Relaxed structures from a DFT study of a vacancy of Ga in free-standing monolayer GaSe

They can include metastable forms and reference structures, such as a clean host or a free molecule. Learned potentials proposed many of the starting structures, and made any amorphous part.

A slab (Ga71Se72, charge +1), relaxed in r2SCAN+rVV10:
143
Lattice="22.5035 0 0 -11.2517 19.4886 0 0 0 21" pbc="T T F"
Se 5.527 18.398 7.931
Se 18.772 2.212 8.031
Se 3.687 15.126 8.043
Se 7.421 15.085 8.015
Se 9.368 18.435 7.982
Se 11.228 2.167 8.109
Se 14.984 2.172 8.069
Se 9.362 5.406 8.128
Se 13.119 5.416 8.103
Se 16.877 5.425 8.122
Se 7.488 8.639 8.117
Se -3.746 8.659 8.132
Se 11.251 8.651 8.107
Se 15.006 8.661 8.107
Se -5.627 11.916 8.129
Se -1.891 11.905 8.132
Se 1.848 11.885 8.112
Se 5.589 11.862 8.08
Se 9.365 11.878 8.072
Se 13.146 11.893 8.111
Se -0.041 15.15 8.109
Se -1.928 18.411 8.143
Se 1.818 18.404 8.08
Se 3.716 2.156 8.206
Se 7.47 2.164 8.178
Se -1.84 5.382 8.209
Se 1.857 5.354 8.199
Se 5.607 5.392 8.184
Se -0.004 8.639 8.166
Se 3.73 8.621 8.151
Se 11.296 15.142 8.159
Se -7.503 15.199 8.203
Se -3.779 15.17 8.152
Se -5.702 18.424 8.182
Se 0.016 1.819 8.856
Se -9.691 18.581 8.887
Ga 9.296 16.31 8.968
Ga 7.473 19.437 9.02
Ga 5.563 16.263 9.13
Ga 16.874 3.228 9.219
Ga 11.239 12.932 9.229
Ga 3.729 12.981 9.241
Ga 7.468 12.952 9.208
Ga 1.846 16.238 9.237
Ga 3.729 19.474 9.197
Ga 7.465 0.002 9.332
Ga 11.224 0.004 9.272
Ga 9.372 3.248 9.299
Ga 13.116 3.246 9.253
Ga 20.585 3.212 9.319
Ga 0.023 6.492 9.348
Ga 3.737 6.473 9.342
Ga 7.5 6.488 9.304
Ga 11.245 6.487 9.275
Ga 14.987 6.497 9.268
Ga 18.744 6.497 9.288
Ga -1.881 9.746 9.303
Ga 1.873 9.74 9.304
Ga 5.614 9.72 9.281
Ga 9.369 9.72 9.261
Ga 13.128 9.721 9.272
Ga 16.871 9.74 9.283
Ga -3.755 12.996 9.301
Ga -0.011 12.991 9.281
Ga 15.003 12.98 9.29
Ga -1.888 16.245 9.297
Ga 13.121 16.232 9.341
Ga -5.611 16.273 9.347
Ga 5.604 3.237 9.36
Ga 3.777 0.053 9.451
Ga 1.913 3.253 9.456
Ga 0.253 0.153 10.994
Ga 18.708 0.04 11.433
Ga 9.376 16.271 11.437
Ga 7.503 12.992 11.639
Ga 5.601 16.279 11.566
Ga 3.779 19.484 11.633
Ga 11.274 0.006 11.702
Ga 13.133 3.245 11.685
Ga 16.881 3.233 11.657
Ga 9.399 3.254 11.73
Ga -3.756 6.506 11.724
Ga 7.52 6.508 11.735
Ga 11.256 6.493 11.708
Ga 14.992 6.496 11.7
Ga 9.378 9.737 11.693
Ga 13.129 9.726 11.703
Ga 16.874 9.741 11.716
Ga -1.874 9.755 11.733
Ga 1.889 9.764 11.735
Ga 5.64 9.76 11.712
Ga 11.252 12.945 11.664
Ga -7.489 12.979 11.725
Ga -3.741 12.995 11.732
Ga 0.008 13.001 11.713
Ga 3.756 13.006 11.672
Ga -1.855 16.246 11.729
Ga 1.883 16.247 11.669
Ga 7.525 0.003 11.77
Ga -1.86 3.24 11.776
Ga 5.646 3.259 11.798
Ga 0.039 6.514 11.787
Ga 3.768 6.518 11.779
Ga -9.316 16.289 11.808
Ga -5.576 16.273 11.781
Ga 3.874 0.066 11.87
Ga 1.989 3.319 11.875
Se 9.597 18.565 12.224
Se 0.061 2.056 12.703
Se 7.534 15.235 12.666
Se 11.198 15.19 12.671
Se -9.427 18.529 12.722
Se 15.018 2.149 12.817
Se 18.743 2.101 12.794
Se 16.875 5.391 12.834
Se 5.643 11.949 12.841
Se 9.367 11.925 12.831
Se 3.787 15.184 12.801
Se 1.92 18.408 12.827
Se 5.703 18.416 12.753
Se 7.543 2.174 12.917
Se 11.28 2.165 12.873
Se -1.872 5.415 12.876
Se 5.655 5.443 12.922
Se 9.394 5.421 12.89
Se 13.133 5.405 12.861
Se -3.754 8.665 12.885
Se 0.006 8.692 12.905
Se 3.772 8.701 12.901
Se 7.514 8.684 12.88
Se 11.252 8.666 12.865
Se 15.001 8.657 12.874
Se -5.622 11.904 12.888
Se -1.865 11.919 12.889
Se 1.895 11.938 12.872
Se 13.119 11.91 12.855
Se -7.473 15.151 12.893
Se -3.721 15.15 12.911
Se 0.029 15.166 12.868
Se -1.833 18.408 12.892
Se 1.899 5.477 13.004
Se -5.557 18.398 13.007
Se 3.823 2.208 13.069

A slab (Ga71Se72, charge +1, net moment 2 μB), relaxed in r2SCAN+rVV10:
143
Lattice="22.5035 0 0 -11.2517 19.4886 0 0 0 21" pbc="T T F"
Se 14.978 2.18 8.033
Se 5.592 11.857 8.042
Se 9.378 11.881 8.033
Se 3.684 15.119 8.002
Se 7.434 15.072 7.968
Se 1.813 18.402 8.042
Se 5.518 18.39 7.97
Se 9.375 18.404 7.961
Se 11.227 2.168 8.086
Se 18.771 2.226 8.065
Se -1.836 5.39 8.15
Se 9.365 5.406 8.1
Se 13.123 5.42 8.076
Se 16.882 5.436 8.078
Se -0.003 8.633 8.13
Se 3.73 8.615 8.118
Se 7.492 8.638 8.085
Se -3.743 8.656 8.104
Se 11.256 8.654 8.077
Se 15.008 8.665 8.08
Se -5.627 11.919 8.105
Se -1.889 11.902 8.101
Se 1.849 11.88 8.079
Se 13.149 11.902 8.08
Se -0.039 15.149 8.08
Se 11.314 15.142 8.066
Se -7.502 15.204 8.149
Se -3.777 15.17 8.132
Se -1.926 18.411 8.12
Se 3.725 2.15 8.172
Se 7.473 2.161 8.155
Se 1.855 5.35 8.156
Se 5.609 5.39 8.154
Se -5.691 18.419 8.157
Se 0.007 1.829 8.82
Se -9.665 18.579 8.821
Ga 9.325 16.262 8.947
Ga 7.495 19.433 8.947
Ga 5.572 16.208 9.097
Ga 11.221 0.005 9.246
Ga 14.942 0.007 9.173
Ga 13.11 3.254 9.227
Ga 16.844 3.26 9.197
Ga 11.246 6.493 9.246
Ga 14.994 6.504 9.24
Ga 5.615 9.714 9.245
Ga 9.374 9.726 9.226
Ga 13.13 9.734 9.241
Ga 7.478 12.937 9.172
Ga -0.011 12.986 9.249
Ga 3.733 12.969 9.205
Ga 11.246 12.958 9.198
Ga 1.847 16.235 9.205
Ga 7.465 -0.001 9.311
Ga 5.605 3.235 9.332
Ga 9.369 3.25 9.275
Ga 20.613 3.252 9.313
Ga -3.747 6.493 9.26
Ga 0.025 6.487 9.319
Ga 3.732 6.464 9.309
Ga 7.5 6.488 9.274
Ga -1.875 9.742 9.272
Ga 1.873 9.732 9.27
Ga 16.876 9.743 9.254
Ga -7.502 12.998 9.262
Ga -3.753 12.993 9.273
Ga -1.887 16.244 9.272
Ga 13.124 16.223 9.316
Ga -5.622 16.266 9.321
Ga 3.783 0.044 9.422
Ga 1.93 3.253 9.421
Ga 0.293 0.165 10.934
Ga 18.761 0.03 11.411
Ga 9.408 16.23 11.411
Ga 5.61 16.23 11.53
Ga 14.996 0.016 11.603
Ga 16.856 3.263 11.63
Ga 3.759 12.997 11.637
Ga 7.513 12.978 11.602
Ga 11.254 12.966 11.631
Ga 1.884 16.245 11.637
Ga 7.521 0.001 11.749
Ga 11.271 0.006 11.678
Ga 9.395 3.256 11.705
Ga 13.128 3.253 11.66
Ga -3.744 6.503 11.697
Ga 3.762 6.512 11.747
Ga 7.518 6.508 11.705
Ga 11.256 6.498 11.68
Ga 14.999 6.502 11.673
Ga -5.625 9.744 11.687
Ga 9.382 9.742 11.66
Ga 13.13 9.739 11.673
Ga -1.869 9.752 11.703
Ga 1.889 9.757 11.702
Ga 5.642 9.757 11.677
Ga -7.492 12.995 11.698
Ga -3.74 12.993 11.703
Ga 0.008 12.997 11.681
Ga -1.857 16.245 11.703
Ga 3.876 0.062 11.839
Ga -1.829 3.279 11.759
Ga 1.993 3.324 11.838
Ga 5.642 3.257 11.771
Ga 0.038 6.511 11.757
Ga -9.326 16.262 11.76
Ga -5.594 16.265 11.759
Se 9.622 18.546 12.156
Se 7.546 15.223 12.64
Se 5.705 18.411 12.639
Se 0.07 2.057 12.672
Se 18.749 2.107 12.704
Se 11.199 15.182 12.708
Se -9.433 18.518 12.675
Se 11.28 2.166 12.846
Se 15.015 2.155 12.8
Se 13.136 5.411 12.833
Se 16.88 5.401 12.824
Se 7.516 8.684 12.845
Se 11.254 8.67 12.833
Se 15.003 8.661 12.843
Se 1.898 11.934 12.835
Se 5.647 11.946 12.806
Se 9.374 11.925 12.8
Se 13.118 11.918 12.825
Se 0.033 15.164 12.836
Se 3.787 15.178 12.772
Se 1.918 18.404 12.807
Se 7.541 2.174 12.892
Se -1.867 5.431 12.888
Se 5.654 5.443 12.891
Se 9.395 5.424 12.862
Se -3.751 8.664 12.855
Se 0.009 8.689 12.878
Se 3.773 8.698 12.865
Se -5.623 11.907 12.856
Se -1.862 11.917 12.859
Se -7.481 15.154 12.892
Se -3.722 15.151 12.879
Se -1.832 18.407 12.867
Se 3.82 2.205 13.039
Se 1.898 5.476 12.981
Se -5.559 18.393 12.983

A slab (Ga71Se72, charge +2, net moment 1 μB), relaxed in HSE06:
143
Lattice="22.6561 0 0 -11.328 19.6207 0 0 0 21" pbc="T T F"
Se 11.199 15.093 7.681
Se -7.312 15.108 7.834
Se 13.247 11.893 7.934
Se 7.465 15.184 7.898
Se 9.388 11.9 7.969
Se 3.711 15.221 8.046
Se 9.443 18.575 7.955
Se 15.114 2.209 8.149
Se 13.222 5.44 8.144
Se 7.504 8.649 8.125
Se 11.316 8.667 8.071
Se 15.14 8.665 8.098
Se -5.586 11.896 8.056
Se -1.863 11.931 8.141
Se 1.864 11.921 8.147
Se 5.608 11.913 8.068
Se -0.012 15.243 8.125
Se -3.743 15.255 8.105
Se 1.843 18.539 8.11
Se 5.579 18.54 8.107
Se 11.303 2.189 8.165
Se 9.406 5.426 8.164
Se 17.039 5.437 8.206
Se -3.715 8.619 8.201
Se 3.727 8.608 8.23
Se -1.924 18.548 8.171
Se -5.729 18.585 8.205
Se 7.487 2.182 8.259
Se 18.975 2.256 8.344
Se 5.592 5.374 8.287
Se 0.011 8.603 8.282
Ga 13.253 16.02 8.305
Se 3.632 2.072 8.437
Se -1.793 5.293 8.372
Se 1.827 5.245 8.45
Ga 9.354 16.404 8.887
Ga 11.32 12.952 9.03
Ga 7.591 19.547 9.036
Ga 15.132 12.936 9.112
Ga 7.517 13.043 9.133
Ga 5.627 16.289 9.13
Ga 13.221 9.745 9.196
Ga 9.417 9.756 9.212
Ga 3.756 13.049 9.242
Ga -5.598 16.372 9.248
Ga 11.314 0.011 9.31
Ga 15.034 0.025 9.269
Ga 13.203 3.278 9.31
Ga 7.53 6.507 9.345
Ga 11.317 6.519 9.285
Ga 15.111 6.52 9.309
Ga 17.025 9.739 9.273
Ga 5.637 9.762 9.292
Ga -3.746 13.05 9.252
Ga 0.004 13.059 9.295
Ga 1.876 16.348 9.257
Ga -1.868 16.352 9.295
Ga 7.558 0.005 9.382
Se 0.045 1.552 9.442
Ga 9.429 3.275 9.35
Ga 16.961 3.286 9.372
Ga -3.729 6.468 9.417
Ga -1.87 9.773 9.359
Ga 1.884 9.772 9.373
Ga 5.614 3.227 9.478
Ga 3.734 6.471 9.475
Ga 0.007 6.483 9.55
Se -9.499 17.949 9.6
Ga 20.788 3.225 9.718
Ga -7.367 19.611 9.682
Ga 1.928 3.19 9.821
Ga 9.457 16.397 11.335
Ga 11.365 13.107 11.481
Ga 18.857 0.097 11.632
Ga 7.578 13.127 11.586
Ga 15.074 13.113 11.562
Ga 5.674 16.328 11.585
Ga 15.05 0.045 11.72
Ga 0.022 0.547 11.731
Ga 11.329 6.563 11.743
Ga -5.688 9.849 11.727
Ga 9.459 9.849 11.669
Ga 13.212 9.825 11.655
Ga 5.692 9.859 11.747
Ga -3.772 13.103 11.705
Ga 3.794 13.105 11.7
Ga -5.616 16.418 11.71
Ga 1.904 16.367 11.715
Ga 11.342 0.017 11.769
Ga 9.461 3.298 11.806
Ga 13.202 3.294 11.769
Ga 16.931 3.325 11.827
Ga 7.581 6.587 11.801
Ga 15.087 6.567 11.768
Ga -1.893 9.85 11.814
Ga 1.905 9.853 11.827
Ga 0.01 13.101 11.752
Ga -1.864 16.368 11.752
Ga -9.421 16.762 11.786
Ga 7.58 0.018 11.851
Ga 5.694 3.325 11.947
Ga -3.794 6.597 11.878
Ga 3.795 6.605 11.932
Ga 0.001 6.601 12.011
Ga 3.917 0.167 12.118
Ga -1.929 3.458 12.139
Ga 1.985 3.426 12.25
Se 9.561 18.647 12.444
Se 11.37 15.398 12.497
Se 9.504 12.099 12.724
Se 13.197 12.069 12.727
Se -7.631 15.377 12.654
Se 7.66 15.36 12.67
Se 5.696 18.531 12.703
Se 11.337 8.779 12.844
Se -5.731 12.084 12.809
Se 5.732 12.077 12.832
Se 3.831 15.296 12.834
Se 11.343 2.189 12.939
Se 15.069 2.183 12.943
Se 9.467 5.489 12.943
Se 13.205 5.48 12.917
Se 7.601 8.802 12.895
Se 15.073 8.778 12.874
Se -1.906 12.051 12.915
Se 1.919 12.059 12.916
Se -3.788 15.275 12.867
Se 0.025 15.283 12.895
Se -1.85 18.527 12.941
Se 1.905 18.528 12.906
Se 7.608 2.194 13.006
Se 18.797 2.152 12.963
Se 5.726 5.53 13.036
Se 16.951 5.493 12.986
Se -3.826 8.812 12.955
Se -0.001 8.831 13.032
Se 3.828 8.825 12.988
Se -9.541 18.867 12.984
Se -5.578 18.483 13.071
Se -1.951 5.627 13.214
Se 1.929 5.638 13.25
Se 3.911 2.287 13.319
Se -0.029 2.376 13.306

A slab (Ga71Se72, charge +1), relaxed in HSE06:
143
Lattice="22.6561 0 0 -11.328 19.6207 0 0 0 21" pbc="T T F"
Se -7.485 15.206 7.949
Se 11.269 15.173 7.911
Se 7.509 15.209 8.025
Se -9.389 18.488 7.996
Se 7.56 2.197 8.143
Se 11.349 2.184 8.138
Se 15.136 2.184 8.145
Se 18.932 2.228 8.143
Se 9.446 5.442 8.127
Se 13.238 5.439 8.129
Se -3.76 8.714 8.138
Se 3.755 8.697 8.134
Se 7.534 8.686 8.105
Se 11.334 8.691 8.092
Se 15.125 8.699 8.107
Se 9.409 11.933 8.054
Se 13.23 11.949 8.051
Se -5.648 11.974 8.095
Se -1.881 11.989 8.121
Se 1.878 11.985 8.125
Se 5.636 11.958 8.094
Se -3.754 15.266 8.089
Se 0.005 15.269 8.119
Se 3.766 15.259 8.103
Se -1.862 18.546 8.128
Se 1.915 18.542 8.136
Se 5.682 18.533 8.102
Se 9.42 18.462 8.075
Se -5.625 18.55 8.082
Se 3.746 2.229 8.167
Se -1.862 5.426 8.204
Se 1.864 5.414 8.208
Se 5.65 5.439 8.155
Se 17.02 5.447 8.151
Se -0.001 8.705 8.166
Se 0.002 2.11 8.357
Ga 13.214 16.215 8.964
Ga 3.788 0.004 9.135
Ga 11.337 19.45 9.131
Ga 18.887 0.033 9.207
Ga 9.434 9.765 9.238
Ga 13.226 9.777 9.238
Ga 7.532 13.041 9.215
Ga 11.314 13.02 9.155
Ga 15.108 13.065 9.2
Ga 9.417 16.236 9.156
Ga -5.661 16.34 9.19
Ga 5.668 16.333 9.232
Ga 7.59 0.02 9.272
Ga 11.359 0.01 9.292
Ga 15.134 0.005 9.287
Ga 5.679 3.276 9.311
Ga 9.466 3.278 9.293
Ga 13.241 3.271 9.294
Ga 17.017 3.276 9.309
Ga -3.761 6.548 9.321
Ga 3.763 6.536 9.32
Ga 7.556 6.525 9.286
Ga 11.344 6.526 9.273
Ga 15.123 6.532 9.287
Ga -5.656 9.802 9.272
Ga -1.886 9.817 9.3
Ga 1.884 9.811 9.299
Ga 5.652 9.784 9.266
Ga -3.77 13.081 9.254
Ga -0.001 13.086 9.278
Ga 3.769 13.075 9.261
Ga -1.877 16.358 9.268
Ga 1.893 16.354 9.275
Ga -0.002 6.547 9.37
Ga 1.901 3.289 9.464
Ga 20.742 3.298 9.463
Ga 12.992 16.146 11.384
Se 11.79 18.739 11.456
Ga 18.952 0.095 11.645
Ga 4.085 0.248 11.576
Ga 11.308 12.993 11.618
Ga 9.405 16.209 11.608
Ga -5.717 16.376 11.642
Ga 7.614 0.039 11.734
Ga 15.174 0.011 11.747
Ga 7.563 6.534 11.743
Ga 11.348 6.534 11.731
Ga 15.123 6.539 11.744
Ga 5.663 9.808 11.722
Ga 9.437 9.77 11.694
Ga 13.227 9.79 11.694
Ga -5.684 9.852 11.728
Ga -3.796 13.113 11.709
Ga -0.007 13.104 11.735
Ga 3.778 13.093 11.718
Ga 7.543 13.051 11.676
Ga 15.057 13.144 11.664
Ga 5.682 16.346 11.688
Ga -1.899 16.366 11.724
Ga 1.894 16.362 11.731
Ga 11.374 0.013 11.75
Ga 5.692 3.304 11.775
Ga 9.476 3.284 11.75
Ga 13.247 3.271 11.751
Ga 17.035 3.275 11.77
Ga -3.769 6.591 11.777
Ga -0.004 6.577 11.83
Ga 3.762 6.568 11.774
Ga -1.898 9.848 11.757
Ga 1.888 9.837 11.756
Ga -1.787 3.313 11.921
Ga 1.765 3.291 11.915
Se 9.73 18.47 12.618
Se -7.711 15.425 12.745
Se 9.437 11.966 12.821
Se 13.205 11.999 12.811
Se -5.722 12.074 12.846
Se 11.296 15.182 12.791
Se -3.844 15.31 12.84
Se -5.684 18.548 12.848
Se 5.814 18.524 12.844
Se 3.779 2.171 12.95
Se 7.578 2.192 12.91
Se 11.355 2.185 12.908
Se 15.139 2.178 12.908
Se 18.913 2.158 12.94
Se 5.67 5.465 12.919
Se 9.459 5.459 12.899
Se 13.232 5.453 12.897
Se 17.005 5.46 12.912
Se 7.555 8.719 12.879
Se 11.337 8.725 12.864
Se 15.102 8.735 12.881
Se -3.807 8.792 12.907
Se -0.005 8.786 12.929
Se 3.788 8.757 12.908
Se -1.915 12.045 12.888
Se 1.89 12.03 12.89
Se 5.672 11.998 12.862
Se 7.553 15.235 12.85
Se -0.01 15.288 12.884
Se 3.8 15.282 12.867
Se -1.868 18.54 12.894
Se 1.946 18.536 12.893
Se -1.918 5.548 12.98
Se 1.913 5.522 12.977
Se -0.013 2.278 13.089

A slab (Ga71Se72, charge +1, net moment 2 μB), relaxed in HSE06:
143
Lattice="22.6561 0 0 -11.328 19.6207 0 0 0 21" pbc="T T F"
Se 7.476 15.168 7.948
Se 5.545 18.511 7.949
Se 15.077 2.196 8.022
Se 5.628 11.936 8.037
Se 9.44 11.96 8.024
Se 3.705 15.219 7.994
Se 1.822 18.527 8.036
Se 9.429 18.523 7.955
Se 7.523 2.177 8.149
Se 11.302 2.183 8.08
Se 18.897 2.241 8.066
Se -1.849 5.423 8.146
Se 5.646 5.427 8.15
Se 9.428 5.444 8.096
Se 13.211 5.458 8.072
Se 16.996 5.474 8.069
Se -3.769 8.713 8.102
Se -0.004 8.688 8.126
Se 3.754 8.672 8.115
Se 7.542 8.697 8.081
Se 11.332 8.713 8.073
Se 15.11 8.724 8.077
Se -5.667 12.001 8.102
Se -1.904 11.981 8.1
Se 1.859 11.959 8.078
Se 13.238 11.983 8.07
Se 11.39 15.245 8.066
Se -7.557 15.309 8.144
Se -3.806 15.273 8.126
Se -0.042 15.251 8.077
Se -1.941 18.536 8.114
Se 3.751 2.166 8.172
Se 1.866 5.383 8.154
Se -5.733 18.546 8.152
Se 0.014 1.827 8.841
Se -9.737 18.72 8.838
Ga 9.376 16.363 8.911
Ga 7.531 19.558 8.908
Ga 5.605 16.316 9.079
Ga 11.294 0.005 9.233
Ga 15.04 0.008 9.156
Ga 13.198 3.277 9.214
Ga 16.952 3.286 9.181
Ga 11.322 6.537 9.235
Ga 15.096 6.548 9.228
Ga 5.652 9.779 9.234
Ga 9.437 9.792 9.215
Ga 13.218 9.801 9.229
Ga 16.99 9.81 9.245
Ga 7.527 13.023 9.157
Ga 11.322 13.039 9.184
Ga -0.013 13.073 9.24
Ga 3.756 13.057 9.193
Ga 1.857 16.345 9.192
Ga 7.513 0 9.298
Ga 5.644 3.259 9.323
Ga 9.432 3.273 9.263
Ga 20.761 3.268 9.296
Ga -3.774 6.535 9.25
Ga 0.026 6.529 9.31
Ga 3.757 6.507 9.299
Ga 7.55 6.532 9.263
Ga -1.888 9.806 9.264
Ga 1.883 9.795 9.261
Ga -7.556 13.087 9.251
Ga -3.78 13.083 9.263
Ga 13.212 16.346 9.299
Ga -5.662 16.378 9.31
Ga -1.904 16.354 9.26
Ga 3.809 0.049 9.417
Ga 1.947 3.274 9.418
Ga 0.307 0.173 10.953
Ga 18.888 0.026 11.415
Ga 9.468 16.342 11.417
Ga 5.649 16.341 11.534
Ga 15.098 0.017 11.609
Ga 16.964 3.289 11.637
Ga 11.331 13.049 11.64
Ga 3.785 13.086 11.65
Ga 7.564 13.068 11.61
Ga 1.898 16.355 11.649
Ga 11.346 0.007 11.689
Ga 9.459 3.279 11.718
Ga 13.218 3.275 11.672
Ga -3.77 6.545 11.71
Ga 11.332 6.543 11.693
Ga 15.101 6.545 11.685
Ga 7.569 6.553 11.718
Ga -5.664 9.811 11.702
Ga -1.882 9.817 11.719
Ga 1.901 9.823 11.717
Ga 5.679 9.823 11.691
Ga 9.445 9.81 11.673
Ga 13.219 9.806 11.686
Ga -7.545 13.085 11.711
Ga -3.767 13.083 11.718
Ga 0.008 13.085 11.696
Ga -1.871 16.355 11.716
Ga 7.571 0.002 11.76
Ga -1.829 3.299 11.777
Ga 5.684 3.282 11.786
Ga 0.04 6.556 11.771
Ga 3.788 6.556 11.762
Ga -9.385 16.383 11.778
Ga -5.632 16.377 11.771
Ga 3.906 0.068 11.857
Ga 2.013 3.347 11.858
Se 9.693 18.675 12.139
Se 7.598 15.329 12.641
Se 5.746 18.537 12.638
Se 0.078 2.066 12.684
Se 18.879 2.12 12.69
Se 11.276 15.289 12.697
Se -9.499 18.653 12.684
Se 15.118 2.168 12.804
Se 13.225 5.447 12.838
Se 16.994 5.436 12.832
Se 11.33 8.73 12.839
Se 15.103 8.72 12.849
Se 1.911 12.016 12.842
Se 5.686 12.029 12.81
Se 9.437 12.008 12.806
Se 13.205 11.999 12.834
Se 0.033 15.268 12.842
Se 3.815 15.283 12.777
Se 1.932 18.531 12.809
Se 7.594 2.189 12.899
Se 11.357 2.181 12.85
Se -1.879 5.465 12.896
Se 5.693 5.482 12.9
Se 9.459 5.461 12.868
Se -3.777 8.72 12.863
Se 0.009 8.747 12.888
Se 7.567 8.745 12.851
Se 3.799 8.757 12.873
Se -5.664 11.99 12.863
Se -1.876 11.997 12.867
Se -7.533 15.26 12.9
Se -3.749 15.255 12.887
Se -1.845 18.532 12.872
Se 1.912 5.514 12.993
Se -5.596 18.519 12.992
Se 3.852 2.223 13.052

A slab (Ga71Se72, charge +1), relaxed in HSE06:
143
Lattice="22.6561 0 0 -11.328 19.6207 0 0 0 21" pbc="T T F"
Se 11.188 15.107 7.7
Se -7.32 15.111 7.837
Se 9.374 18.584 7.836
Se 13.242 11.895 7.93
Se 7.465 15.202 7.908
Se -5.59 11.896 8.047
Se 9.383 11.908 7.97
Se 5.59 18.553 8.013
Se 15.125 2.194 8.143
Se 13.222 5.434 8.128
Se 7.503 8.65 8.117
Se 11.314 8.668 8.065
Se 15.137 8.663 8.085
Se -1.864 11.93 8.131
Se 1.865 11.924 8.138
Se 5.61 11.918 8.066
Se -0.014 15.24 8.115
Se 3.722 15.231 8.054
Se -3.746 15.252 8.097
Se 1.847 18.538 8.109
Se 11.306 2.183 8.152
Se 18.979 2.244 8.21
Se 9.405 5.422 8.155
Se 17.036 5.428 8.191
Se -3.718 8.62 8.181
Se 3.726 8.606 8.221
Se -1.925 18.544 8.163
Se -5.731 18.58 8.196
Se 7.486 2.177 8.251
Se 5.59 5.37 8.277
Se 0.01 8.602 8.265
Ga 13.24 16.021 8.312
Se 3.627 2.065 8.425
Se 1.822 5.236 8.432
Se -1.797 5.287 8.357
Ga 9.334 16.496 8.889
Ga 11.315 12.968 9.024
Ga 15.128 12.935 9.106
Ga 7.511 13.075 9.129
Ga 5.639 16.359 9.123
Ga 7.592 19.557 9.094
Ga 13.222 9.746 9.186
Ga 9.415 9.764 9.204
Ga -3.748 13.047 9.241
Ga 3.759 13.061 9.234
Ga 1.88 16.349 9.247
Ga -5.6 16.37 9.242
Ga 3.765 19.61 9.248
Ga 11.323 0.005 9.298
Ga 17.021 3.245 9.333
Ga 9.435 3.267 9.336
Ga 13.223 3.263 9.292
Ga 7.528 6.505 9.332
Ga 11.322 6.513 9.271
Ga 15.117 6.509 9.291
Ga 17.024 9.734 9.258
Ga -1.872 9.767 9.342
Ga 5.635 9.769 9.282
Ga 0.005 13.059 9.283
Ga -1.866 16.348 9.285
Ga 7.557 -0.001 9.371
Se 0.033 1.528 9.424
Ga 18.924 6.459 9.39
Ga 1.879 9.773 9.358
Ga 5.604 3.218 9.464
Ga -0.002 6.472 9.527
Ga 3.723 6.462 9.458
Se -9.497 17.958 9.597
Ga 20.727 3.177 9.665
Ga -7.374 19.605 9.673
Ga 1.895 3.167 9.799
Ga 9.441 16.452 11.333
Ga 11.363 13.117 11.473
Ga 18.829 0.069 11.556
Ga 13.214 9.822 11.644
Ga 15.072 13.11 11.555
Ga 7.575 13.152 11.582
Ga 5.681 16.388 11.585
Ga 15.113 0.007 11.705
Ga -0.022 0.518 11.725
Ga 13.22 3.278 11.748
Ga 11.335 6.556 11.728
Ga 15.095 6.552 11.747
Ga 16.968 9.841 11.712
Ga 5.691 9.864 11.735
Ga 9.458 9.855 11.659
Ga -3.773 13.097 11.694
Ga 0.01 13.098 11.74
Ga 3.794 13.112 11.69
Ga -5.619 16.415 11.703
Ga -1.862 16.364 11.742
Ga 1.908 16.366 11.705
Ga 7.581 0.011 11.838
Ga 11.354 0.011 11.755
Ga 9.468 3.29 11.791
Ga 16.981 3.278 11.794
Ga -3.797 6.583 11.849
Ga 7.58 6.585 11.786
Ga -1.896 9.841 11.796
Ga 1.899 9.85 11.812
Ga -9.43 16.764 11.783
Ga 5.687 3.318 11.93
Ga 3.786 6.598 11.914
Ga -0.009 6.586 11.986
Ga 3.908 0.163 12.107
Ga 20.673 3.411 12.093
Ga 1.966 3.417 12.222
Se 11.36 15.403 12.481
Se 9.546 18.653 12.516
Se -7.632 15.373 12.643
Se 9.501 12.101 12.713
Se 13.195 12.064 12.717
Se 7.655 15.37 12.669
Se 11.337 8.774 12.828
Se -5.731 12.076 12.795
Se 5.73 12.077 12.822
Se 3.833 15.297 12.815
Se 5.706 18.53 12.798
Se 11.349 2.185 12.923
Se 15.086 2.171 12.903
Se 9.468 5.484 12.925
Se 13.209 5.47 12.897
Se 16.955 5.47 12.946
Se -3.826 8.801 12.934
Se 7.6 8.799 12.881
Se 15.075 8.768 12.857
Se -1.907 12.042 12.899
Se 1.916 12.053 12.904
Se -3.788 15.27 12.856
Se 0.022 15.277 12.884
Se -1.847 18.524 12.927
Se 1.915 18.529 12.882
Se 18.792 2.116 12.996
Se 7.607 2.191 12.987
Se 5.722 5.526 13.017
Se -0.006 8.82 13.012
Se 3.825 8.82 12.968
Se -9.537 18.867 12.978
Se -5.578 18.481 13.059
Se -1.956 5.6 13.168
Se 1.923 5.631 13.229
Se 3.902 2.287 13.3
Se -0.045 2.378 13.269
